Relaxed structures: Zn0.875Cd0.125Se/Hg0.125Zn0.875Se on Zn0.875Cd0.125Se(001)

Each layer is strained to the substrate's lattice, and an alloy is one quasirandom cell.

Bulk Hg0.125Zn0.875Se, strained in its (001) plane (Hg0.125Zn0.875Se), relaxed in r2SCAN+rVV10:
{"group": "C2", "cell": {"a": 11.412, "b": 11.412, "c": 11.418, "beta": 90.0}, "sites": [["Hg", "4c", 0.1278, 0.8765, 0.8723], ["Se", "2a", 0, 0.2502, 0], ["Se", "2a", 0, 0.7347, 0], ["Se", "2b", 0, 0.2512, 0.5], ["Se", "2b", 0, 0.7499, 0.5], ["Se", "4c", 0.0006, 0.499, 0.2535], ["Se", "4c", 0.0077, 0.0075, 0.2597], ["Se", "4c", 0.2423, 0.5079, 0.9903], ["Se", "4c", 0.2425, 0.2429, 0.2625], ["Se", "4c", 0.2495, 0.4992, 0.4969], ["Se", "4c", 0.25, 0.7499, 0.2504], ["Zn", "4c", 0.1224, 0.3745, 0.8719], ["Zn", "4c", 0.1225, 0.3753, 0.3779], ["Zn", "4c", 0.1245, 0.622, 0.6209], ["Zn", "4c", 0.1247, 0.128, 0.1272], ["Zn", "4c", 0.1254, 0.1277, 0.623], ["Zn", "4c", 0.1255, 0.6219, 0.1292], ["Zn", "4c", 0.1277, 0.8745, 0.3781]]}

A superlattice of the two layers (3 Cd, 4 Hg, 48 Se and 41 Zn atoms), relaxed in r2SCAN:
96
Lattice="8.0695 0 0 0 8.0695 0 0 0 34.2282" pbc="T T T"
Zn 0.024 4.074 0.769
Cd 4.031 4.068 0.817
Zn 0.018 8.037 0.762
Zn 4.014 8.029 0.772
Se 2.013 8.026 2.192
Se 6.053 8.057 2.158
Se 6.176 4.047 2.276
Se 1.906 4.07 2.303
Zn 1.996 1.989 3.565
Zn 6.073 1.99 3.594
Zn 6.073 6.082 3.627
Zn 1.995 6.077 3.672
Se 4.016 2.016 4.948
Se 0.019 2.002 4.986
Se 4.042 6.053 5.019
Se 8.06 6.062 5.058
Zn 0.02 0.024 6.394
Zn 4.009 0.026 6.378
Zn 0.022 4.006 6.399
Zn 4.009 4.008 6.386
Se 6.056 0.098 7.709
Se 6.05 3.921 7.739
Se 2.004 0.001 7.803
Se 2.015 4.032 7.838
Zn 1.989 1.995 9.223
Zn 6.08 1.989 9.222
Zn 1.987 6.073 9.222
Cd 6.088 6.058 9.233
Se 4.038 1.892 10.557
Se 8.068 2.013 10.677
Se 3.927 6.172 10.672
Se 0.111 6.052 10.794
Zn 0.017 0.03 12.143
Zn 4.015 0.032 12.138
Zn 0.025 4.001 12.132
Cd 4.032 3.996 12.077
Se 6.046 0.016 13.538
Se 2.021 0.044 13.567
Se 1.947 4.005 13.619
Se 6.139 4.027 13.597
Zn 2.025 6.068 14.919
Zn 6.038 6.067 14.948
Zn 2.034 2.016 15.018
Zn 6.038 2.01 14.982
Se 8.063 2.124 16.35
Se 0.015 5.962 16.28
Se 4.011 6.057 16.348
Se 4.042 2.013 16.427
Zn 0.03 4.069 17.818
Zn 4.008 4.062 17.794
Zn 4.007 8.041 17.794
Hg 0.041 8.058 17.856
Se 6.051 4.171 19.146
Se 2.023 4.04 19.265
Se 5.921 7.942 19.275
Se 2.157 8.066 19.392
Zn 2.043 2.046 20.715
Hg 6.044 2.064 20.711
Zn 2.039 6.022 20.732
Zn 6.031 6.022 20.739
Se 0 6.049 22.118
Se 0.122 2.016 22.22
Se 4.035 6.036 22.156
Se 3.921 2.021 22.254
Zn 0.018 4.058 23.558
Zn 4.019 4.054 23.567
Zn 0.016 8.042 23.568
Zn 4.016 8.041 23.58
Se 6.04 4.033 24.92
Se 2.03 4.045 24.953
Se 2.016 8.058 24.992
Se 6.05 8.067 24.959
Zn 6.021 2.037 26.341
Zn 2.043 6.032 26.345
Zn 6.02 6.03 26.335
Zn 2.046 2.037 26.351
Se 0.003 5.925 27.649
Se 8.067 2.155 27.674
Se 4.033 2.019 27.802
Se 4.02 6.048 27.771
Zn 0.026 4.057 29.2
Zn 4.007 4.051 29.201
Hg 0.035 8.069 29.152
Zn 4.004 8.052 29.184
Se 6.057 4.159 30.546
Se 5.947 7.951 30.626
Se 2.115 0.004 30.738
Se 2.01 4.032 30.658
Zn 2.001 2.033 32.095
Hg 6.069 2.047 32.098
Zn 2.004 6.038 32.096
Zn 6.063 6.039 32.108
Se -0.001 6.048 33.527
Se 4.035 6.13 33.461
Se 3.908 1.928 33.591
Se 0.119 2.028 33.657
